Relaxed structures: P63mc BeO(10-10) on Fm-3m BaF2(110)

7 cells of BeO(10-10) on 3 of BaF2(110), with [0001] along [1-10]; the film is strained by −0.3% and −1.9% in the plane and +0.6% along its normal. The learned potential PET-MAD placed the film on the substrate, for up to three pairs of terminations. DFT then relaxed up to 6 Å on each side of the interface, with the rest of the substrate held and the rest of the film rigid, and the same atoms of each slab alone.

The interface (27 Ba, 98 Be, 54 F and 98 O atoms), relaxed in r2SCAN+rVV10:
277
Lattice="4.3524 0 0 0 18.4657 0 0 0 48" pbc="T T F"
F 2.176 1.424 6.934
F 2.177 4.73 6.924
F 2.176 7.579 6.934
F 2.177 10.885 6.924
F 2.176 13.734 6.934
F 2.177 17.04 6.924
Ba 4.351 0 7.012
Ba 4.351 6.155 7.012
Ba 4.351 12.31 7.012
Ba 2.174 3.079 8.989
Ba 2.174 9.234 8.989
Ba 2.174 15.39 8.989
F 0 1.529 9.069
F 4.351 4.629 9.068
F 0 7.684 9.069
F 4.351 10.784 9.068
F 0 13.839 9.069
F 4.351 16.939 9.068
F 2.175 1.545 11.231
F 2.177 4.61 11.231
F 2.175 7.7 11.231
F 2.177 10.765 11.231
F 2.175 13.856 11.231
F 2.177 16.921 11.231
Ba 4.351 0.001 11.263
Ba 4.351 6.156 11.263
Ba 4.351 12.311 11.263
F 0 1.539 13.429
Ba 2.176 3.078 13.429
F 0 4.616 13.429
F 0 7.694 13.429
Ba 2.176 9.233 13.429
F 0 10.772 13.429
F 0 13.849 13.429
Ba 2.176 15.388 13.429
F 0 16.927 13.429
Ba 0 0 15.605
F 2.176 1.539 15.605
F 2.176 4.616 15.605
Ba 0 6.155 15.605
F 2.176 7.694 15.605
F 2.176 10.772 15.605
Ba 0 12.31 15.605
F 2.176 13.849 15.605
F 2.176 16.927 15.605
F 0 1.539 17.782
Ba 2.176 3.078 17.782
F 0 4.616 17.782
F 0 7.694 17.782
Ba 2.176 9.233 17.782
F 0 10.772 17.782
F 0 13.849 17.782
Ba 2.176 15.388 17.782
F 0 16.927 17.782
Ba 0.008 -0.001 19.883
F 2.184 1.522 19.933
F 2.184 16.942 19.933
F 2.183 4.629 19.97
Ba 0.003 6.184 19.968
Ba 0.003 12.281 19.968
F 2.183 13.835 19.969
F 2.177 7.753 20.091
F 2.177 10.711 20.091
F 0.017 4.403 21.9
F 0.017 14.059 21.902
F 0.015 1.525 22.011
F 0.014 16.936 22.009
Ba 2.188 2.951 22.15
F 4.352 7.681 22.249
F 4.352 10.783 22.247
Ba 2.188 15.51 22.15
Ba 2.169 9.232 22.421
Ba 4.327 5.706 24.143
Ba 4.326 12.752 24.143
Ba 4.321 18.462 24.163
F 2.226 4.18 24.535
F 2.225 14.276 24.535
F 2.205 1.424 24.557
F 2.205 17.032 24.556
F 2.21 7.052 24.675
F 2.21 11.403 24.673
Be 1.894 3.986 26.244
Be 1.894 14.468 26.244
O 0.33 1.31 26.319
Be 1.899 1.36 26.272
O 0.325 4.004 26.264
O 0.36 9.227 26.284
O 0.325 14.45 26.264
O 0.329 17.143 26.318
Be 1.899 17.094 26.272
O 0.348 6.609 26.397
Be 1.909 6.681 26.355
O 0.348 11.845 26.396
Be 1.908 11.773 26.354
Be 1.834 9.227 26.596
O 2.493 2.671 26.971
Be 4.143 2.663 26.961
O 2.506 5.313 26.982
Be 4.157 7.934 27.041
Be 4.157 10.52 27.04
O 2.506 13.14 26.981
O 2.493 15.783 26.97
Be 4.143 15.791 26.961
O 2.501 18.46 26.956
Be 4.156 5.268 27.086
O 2.518 7.938 27.1
O 2.518 10.516 27.099
Be 4.156 13.185 27.086
Be 4.153 18.459 27.08
O 0.321 2.641 28.585
Be 1.956 2.641 28.571
O 0.328 5.269 28.629
Be 1.963 5.267 28.594
O 0.334 7.919 28.634
O 0.333 10.534 28.634
O 0.328 13.185 28.629
Be 1.962 13.186 28.594
O 0.321 15.811 28.585
Be 1.956 15.813 28.571
O 0.325 18.459 28.62
Be 1.962 18.459 28.578
Be 1.962 7.899 28.669
Be 1.962 10.554 28.669
O 2.498 1.317 29.363
Be 4.145 1.325 29.374
Be 4.147 3.939 29.383
O 2.502 3.953 29.373
O 2.506 6.58 29.395
Be 4.15 6.589 29.395
O 2.505 9.227 29.416
Be 4.148 9.226 29.406
O 2.506 11.874 29.395
Be 4.15 11.864 29.394
O 2.501 14.5 29.373
Be 4.146 14.514 29.383
O 2.499 17.136 29.364
Be 4.146 17.128 29.374
O 0.327 1.312 30.937
Be 1.967 1.314 30.945
O 0.327 3.95 30.937
Be 1.967 3.952 30.945
O 0.327 6.588 30.937
Be 1.967 6.59 30.945
O 0.327 9.226 30.937
Be 1.967 9.228 30.945
O 0.327 11.864 30.937
Be 1.967 11.866 30.945
O 0.327 14.502 30.937
Be 1.967 14.504 30.945
O 0.327 17.14 30.937
Be 1.967 17.142 30.945
O 2.503 2.631 31.735
Be 4.144 2.633 31.727
O 2.503 5.269 31.735
Be 4.144 5.271 31.727
O 2.503 7.907 31.735
Be 4.144 7.909 31.727
O 2.503 10.545 31.735
Be 4.144 10.546 31.727
O 2.503 13.183 31.735
Be 4.144 13.184 31.727
O 2.503 15.821 31.735
Be 4.144 15.822 31.727
O 2.503 18.459 31.735
Be 4.144 18.46 31.727
O 0.327 2.631 33.279
Be 1.967 2.633 33.287
O 0.327 5.269 33.279
Be 1.967 5.271 33.287
O 0.327 7.907 33.279
Be 1.967 7.909 33.287
O 0.327 10.545 33.279
Be 1.967 10.547 33.287
O 0.327 13.183 33.279
Be 1.967 13.185 33.287
O 0.327 15.82 33.279
Be 1.967 15.823 33.287
O 0.327 18.459 33.279
Be 1.967 18.461 33.287
O 2.503 1.312 34.077
Be 4.144 1.314 34.069
O 2.503 3.95 34.077
Be 4.144 3.952 34.069
O 2.503 6.588 34.077
Be 4.144 6.59 34.069
O 2.503 9.226 34.077
Be 4.144 9.228 34.069
O 2.503 11.864 34.077
Be 4.144 11.866 34.069
O 2.503 14.502 34.077
Be 4.144 14.504 34.069
O 2.503 17.14 34.077
Be 4.144 17.141 34.069
O 0.327 1.312 35.622
Be 1.967 1.314 35.63
O 0.327 3.95 35.622
Be 1.967 3.952 35.63
O 0.327 6.588 35.622
Be 1.967 6.59 35.63
O 0.327 9.226 35.622
Be 1.967 9.228 35.63
O 0.327 11.864 35.622
Be 1.967 11.866 35.63
O 0.327 14.502 35.622
Be 1.967 14.504 35.63
O 0.327 17.14 35.622
Be 1.967 17.142 35.63
O 2.503 2.631 36.419
Be 4.144 2.633 36.411
O 2.503 5.269 36.419
Be 4.144 5.271 36.411
O 2.503 7.907 36.419
Be 4.144 7.909 36.411
O 2.503 10.545 36.419
Be 4.144 10.546 36.411
O 2.503 13.183 36.419
Be 4.144 13.184 36.411
O 2.503 15.821 36.419
Be 4.144 15.822 36.411
O 2.503 18.459 36.419
Be 4.144 18.46 36.411
O 0.331 2.633 37.962
Be 1.978 2.631 37.978
O 0.331 5.271 37.962
Be 1.978 5.269 37.978
O 0.331 7.909 37.962
Be 1.978 7.906 37.978
O 0.331 10.547 37.962
Be 1.978 10.544 37.978
O 0.331 13.185 37.962
Be 1.978 13.182 37.978
O 0.331 15.823 37.962
Be 1.978 15.82 37.978
O 0.331 18.461 37.962
Be 1.978 18.458 37.978
O 2.507 1.311 38.748
Be 4.129 1.314 38.705
O 2.507 3.949 38.748
Be 4.129 3.952 38.705
O 2.507 6.587 38.748
Be 4.129 6.59 38.705
O 2.507 9.225 38.748
Be 4.129 9.228 38.705
O 2.507 11.863 38.748
Be 4.129 11.866 38.705
O 2.507 14.501 38.748
Be 4.129 14.504 38.705
O 2.507 17.139 38.748
Be 4.129 17.142 38.705
O 0.331 1.312 40.324
O 0.331 3.95 40.324
O 0.331 6.588 40.324
O 0.331 9.226 40.324
O 0.331 11.864 40.324
O 0.331 14.502 40.324
O 0.331 17.14 40.324
Be 1.979 1.313 40.404
Be 1.979 3.951 40.404
Be 1.979 6.588 40.404
Be 1.979 9.226 40.404
Be 1.979 11.864 40.404
Be 1.979 14.502 40.404
Be 1.979 17.14 40.404
Be 4.002 2.631 40.822
Be 4.002 5.269 40.822
Be 4.002 7.907 40.822
Be 4.002 10.545 40.822
Be 4.002 13.183 40.822
Be 4.002 15.821 40.822
Be 4.002 18.459 40.822
O 2.526 2.631 41.064
O 2.526 5.269 41.064
O 2.526 7.907 41.064
O 2.526 10.545 41.064
O 2.526 13.183 41.064
O 2.526 15.821 41.064
O 2.526 18.459 41.064

The strained slab of P63mc BeO(10-10) alone (98 Be and 98 O atoms), relaxed in r2SCAN+rVV10:
196
Lattice="4.3524 0 0 0 18.4657 0 0 0 28" pbc="T T F"
O 0.356 1.312 6.607
O 0.356 3.95 6.607
O 0.356 6.587 6.607
O 0.356 9.225 6.607
O 0.356 11.863 6.607
O 0.357 14.501 6.607
O 0.356 17.139 6.607
Be 1.83 1.312 6.836
Be 1.831 3.95 6.836
Be 1.831 6.588 6.836
Be 1.831 9.225 6.836
Be 1.831 11.863 6.836
Be 1.831 14.501 6.836
Be 1.831 17.14 6.836
O 2.51 2.63 7.338
Be 4.16 2.631 7.257
O 2.51 5.269 7.338
Be 4.161 5.268 7.257
O 2.51 7.907 7.339
Be 4.161 7.906 7.257
O 2.51 10.544 7.339
Be 4.161 10.544 7.257
O 2.51 13.182 7.338
Be 4.161 13.182 7.257
O 2.51 15.821 7.338
Be 4.161 15.82 7.257
O 2.51 18.458 7.338
Be 4.161 18.458 7.257
O 0.338 2.63 8.924
O 0.338 5.268 8.925
O 0.338 7.906 8.925
O 0.338 10.544 8.924
O 0.338 13.182 8.924
O 0.338 15.82 8.925
O 0.338 18.458 8.925
Be 1.962 2.631 8.962
Be 1.962 5.268 8.962
Be 1.962 7.906 8.962
Be 1.962 10.544 8.962
Be 1.962 13.183 8.962
Be 1.962 15.82 8.962
Be 1.962 18.458 8.962
O 2.512 1.311 9.71
Be 4.163 1.311 9.693
O 2.513 3.95 9.71
Be 4.164 3.949 9.693
O 2.513 6.587 9.71
Be 4.164 6.587 9.693
O 2.512 9.225 9.71
Be 4.164 9.225 9.693
O 2.513 11.864 9.71
Be 4.164 11.863 9.693
O 2.513 14.502 9.71
Be 4.164 14.501 9.693
O 2.512 17.139 9.71
Be 4.164 17.139 9.693
O 0.335 1.31 11.258
Be 1.975 1.312 11.266
O 0.335 3.948 11.258
Be 1.975 3.95 11.266
O 0.335 6.586 11.258
Be 1.975 6.588 11.266
O 0.335 9.224 11.258
Be 1.975 9.226 11.266
O 0.335 11.862 11.258
Be 1.975 11.864 11.266
O 0.335 14.5 11.258
Be 1.975 14.502 11.266
O 0.335 17.138 11.258
Be 1.975 17.14 11.266
Be 4.152 2.631 12.048
Be 4.152 5.269 12.048
Be 4.152 7.907 12.048
Be 4.152 10.545 12.048
Be 4.152 13.183 12.048
Be 4.152 15.821 12.048
Be 4.152 18.459 12.048
O 2.511 2.63 12.056
O 2.511 5.267 12.056
O 2.511 7.905 12.056
O 2.511 10.543 12.056
O 2.511 13.181 12.056
O 2.511 15.819 12.056
O 2.511 18.457 12.056
O 0.335 2.629 13.6
Be 1.975 2.631 13.608
O 0.335 5.267 13.6
Be 1.975 5.269 13.608
O 0.335 7.905 13.6
Be 1.975 7.907 13.608
O 0.335 10.543 13.6
Be 1.975 10.545 13.608
O 0.335 13.181 13.6
Be 1.975 13.183 13.608
O 0.335 15.819 13.6
Be 1.975 15.821 13.608
O 0.335 18.457 13.6
Be 1.975 18.459 13.608
O 2.511 1.31 14.398
Be 4.152 1.312 14.39
O 2.511 3.949 14.398
Be 4.152 3.95 14.39
O 2.511 6.586 14.398
Be 4.152 6.588 14.39
O 2.511 9.224 14.398
Be 4.152 9.226 14.39
O 2.511 11.862 14.398
Be 4.152 11.864 14.39
O 2.511 14.5 14.398
Be 4.152 14.502 14.39
O 2.511 17.138 14.398
Be 4.152 17.14 14.39
O 0.335 1.31 15.942
O 0.335 3.948 15.942
O 0.335 6.586 15.942
O 0.335 9.224 15.942
O 0.335 11.862 15.942
O 0.335 14.5 15.942
O 0.335 17.138 15.942
Be 1.975 1.312 15.95
Be 1.975 3.95 15.95
Be 1.975 6.588 15.95
Be 1.975 9.226 15.95
Be 1.975 11.864 15.95
Be 1.975 14.502 15.95
Be 1.975 17.14 15.95
O 2.511 2.63 16.74
Be 4.152 2.631 16.732
O 2.511 5.267 16.74
Be 4.152 5.269 16.732
O 2.511 7.905 16.74
Be 4.152 7.907 16.732
O 2.511 10.543 16.74
Be 4.152 10.545 16.732
O 2.511 13.181 16.74
Be 4.152 13.183 16.732
O 2.511 15.819 16.74
Be 4.152 15.821 16.732
O 2.511 18.457 16.74
Be 4.152 18.459 16.732
O 0.339 2.632 18.283
Be 1.986 2.629 18.299
O 0.339 5.269 18.283
Be 1.986 5.267 18.299
O 0.339 7.907 18.283
Be 1.986 7.905 18.299
O 0.339 10.545 18.283
Be 1.986 10.543 18.299
O 0.339 13.183 18.283
Be 1.986 13.181 18.299
O 0.339 15.821 18.283
Be 1.986 15.819 18.299
O 0.339 18.459 18.283
Be 1.986 18.457 18.299
Be 4.137 1.313 19.025
Be 4.137 3.951 19.025
Be 4.137 6.589 19.025
Be 4.137 9.226 19.025
Be 4.137 11.864 19.025
Be 4.137 14.502 19.025
Be 4.137 17.14 19.025
O 2.515 1.31 19.068
O 2.515 3.948 19.068
O 2.515 6.586 19.068
O 2.515 9.223 19.068
O 2.515 11.861 19.068
O 2.515 14.499 19.068
O 2.515 17.137 19.068
O 0.339 1.31 20.645
O 0.339 3.948 20.645
O 0.339 6.586 20.645
O 0.339 9.224 20.645
O 0.339 11.862 20.645
O 0.339 14.5 20.645
O 0.339 17.138 20.645
Be 1.987 1.311 20.724
Be 1.987 3.949 20.724
Be 1.987 6.587 20.724
Be 1.987 9.225 20.724
Be 1.987 11.863 20.724
Be 1.987 14.501 20.724
Be 1.987 17.139 20.724
Be 4.01 2.63 21.143
Be 4.01 5.268 21.143
Be 4.01 7.906 21.143
Be 4.01 10.544 21.143
Be 4.01 13.182 21.143
Be 4.01 15.82 21.143
Be 4.01 18.458 21.143
O 2.534 2.63 21.384
O 2.534 5.268 21.384
O 2.534 7.905 21.384
O 2.534 10.543 21.384
O 2.534 13.181 21.384
O 2.534 15.819 21.384
O 2.534 18.457 21.384
